Relaxed structures from a DFT study of the reaction SnCl2(g) → SnCl2* (addition to dangling bonds; the Sn atom bridges the two sites) at the two atoms of one dimer (bare Si and bare Si) on otherwise Cl-covered Si(001)-2×1

They can include metastable forms, forms that only their symmetry keeps from distorting, and reference structures, such as a clean host or a free molecule. Many lattices were held, and may come from another functional. Learned potentials proposed many of the starting structures, and made any amorphous part.

A slab (16 Cl, 32 H, 112 Si and 1 Sn atoms), relaxed in r2SCAN+rVV10 with the first 64 atoms held:
161
Lattice="15.3748 0 0 0 15.3748 0 0 0 27.5" pbc="T T F"
H 1.922 0.789 6
H 5.766 0.789 6
H 9.609 0.789 6
H 13.453 0.789 6
H 1.922 3.055 6
H 5.766 3.055 6
H 9.609 3.055 6
H 13.453 3.055 6
H 1.922 4.633 6
H 5.766 4.633 6
H 9.609 4.633 6
H 13.453 4.633 6
H 1.922 6.899 6
H 5.766 6.899 6
H 9.609 6.899 6
H 13.453 6.899 6
H 1.922 8.476 6
H 5.766 8.476 6
H 9.609 8.476 6
H 13.453 8.476 6
H 1.922 10.742 6
H 5.766 10.742 6
H 9.609 10.742 6
H 13.453 10.742 6
H 1.922 12.32 6
H 5.766 12.32 6
H 9.609 12.32 6
H 13.453 12.32 6
H 1.922 14.586 6
H 5.766 14.586 6
H 9.609 14.586 6
H 13.453 14.586 6
Si 1.922 1.922 6.968
Si 5.766 1.922 6.968
Si 9.609 1.922 6.968
Si 13.453 1.922 6.968
Si 1.922 5.766 6.968
Si 5.766 5.766 6.968
Si 9.609 5.766 6.968
Si 13.453 5.766 6.968
Si 1.922 9.609 6.968
Si 5.766 9.609 6.968
Si 9.609 9.609 6.968
Si 13.453 9.609 6.968
Si 1.922 13.453 6.968
Si 5.766 13.453 6.968
Si 9.609 13.453 6.968
Si 13.453 13.453 6.968
Si 0 1.922 8.327
Si 3.844 1.922 8.327
Si 7.687 1.922 8.327
Si 11.531 1.922 8.327
Si 0 5.766 8.327
Si 3.844 5.766 8.327
Si 7.687 5.766 8.327
Si 11.531 5.766 8.327
Si 0 9.609 8.327
Si 3.844 9.609 8.327
Si 7.687 9.609 8.327
Si 11.531 9.609 8.327
Si 0 13.453 8.327
Si 3.844 13.453 8.327
Si 7.687 13.453 8.327
Si 11.531 13.453 8.327
Si 3.871 0 9.681
Si 7.651 0 9.677
Si 11.564 0 9.676
Si 15.345 0 9.682
Si 3.872 3.844 9.681
Si 7.656 3.845 9.684
Si 11.559 3.845 9.683
Si 15.343 3.844 9.682
Si 3.875 7.687 9.685
Si 7.66 7.688 9.689
Si 11.556 7.687 9.688
Si 15.341 7.687 9.685
Si 3.872 11.531 9.681
Si 7.657 11.53 9.684
Si 11.56 11.53 9.683
Si 15.343 11.531 9.682
Si 9.608 -0.001 10.941
Si 1.921 0 10.962
Si 1.92 3.844 10.96
Si 9.608 3.849 10.965
Si 1.921 7.688 10.96
Si 9.608 7.688 10.979
Si 1.921 11.532 10.961
Si 9.609 11.525 10.965
Si 5.761 0 11.112
Si 13.453 -0.001 11.112
Si 5.763 3.843 11.113
Si 13.451 3.844 11.114
Si 5.767 7.687 11.121
Si 13.448 7.688 11.122
Si 5.763 11.532 11.114
Si 13.451 11.53 11.115
Si 1.918 1.922 12.282
Si 9.606 1.915 12.26
Si 1.919 5.766 12.281
Si 9.607 5.766 12.303
Si 1.92 9.61 12.28
Si 9.609 9.608 12.304
Si 1.92 13.453 12.284
Si 9.606 13.459 12.262
Si 5.758 1.921 12.508
Si 13.449 1.921 12.506
Si 5.761 5.761 12.515
Si 13.449 5.763 12.516
Si 5.762 9.613 12.515
Si 13.45 9.612 12.517
Si 5.759 13.454 12.509
Si 13.45 13.453 12.508
Si 7.781 1.911 13.738
Si 11.428 1.913 13.741
Si 7.782 13.46 13.74
Si 11.429 13.461 13.742
Si 0.087 1.922 13.759
Si 3.746 1.921 13.764
Si 7.769 5.749 13.774
Si 0.091 5.766 13.761
Si 3.745 5.764 13.763
Si 11.441 5.751 13.779
Si 0.093 9.61 13.762
Si 3.746 9.61 13.762
Si 7.771 9.625 13.773
Si 11.442 9.624 13.78
Si 0.088 13.452 13.761
Si 3.748 13.455 13.766
Si 0.703 0 14.972
Si 3.123 0.001 14.978
Si 8.395 -0.001 14.962
Si 10.811 0 14.962
Si 0.706 3.842 14.972
Si 3.123 3.842 14.974
Si 8.388 3.819 14.968
Si 10.818 3.82 14.971
Si 0.708 7.688 14.975
Si 3.13 7.687 14.975
Si 8.379 7.687 14.962
Si 10.825 7.687 14.969
Si 0.709 11.532 14.974
Si 3.126 11.532 14.974
Si 8.388 11.553 14.97
Si 10.819 11.554 14.972
Cl 3.819 0.003 16.913
Cl 7.686 -0.001 16.892
Cl 11.511 0.005 16.896
Cl 15.36 0.002 16.899
Cl 0.008 3.84 16.907
Cl 3.81 3.844 16.913
Cl 7.582 3.772 16.857
Cl 11.611 3.778 16.865
Cl 3.871 7.685 16.897
Cl 15.348 7.687 16.9
Cl 0.013 11.53 16.909
Cl 3.823 11.526 16.909
Cl 7.596 11.589 16.865
Cl 11.606 11.597 16.87
Sn 9.592 7.683 17.292
Cl 9.589 5.896 18.786
Cl 9.592 9.459 18.798
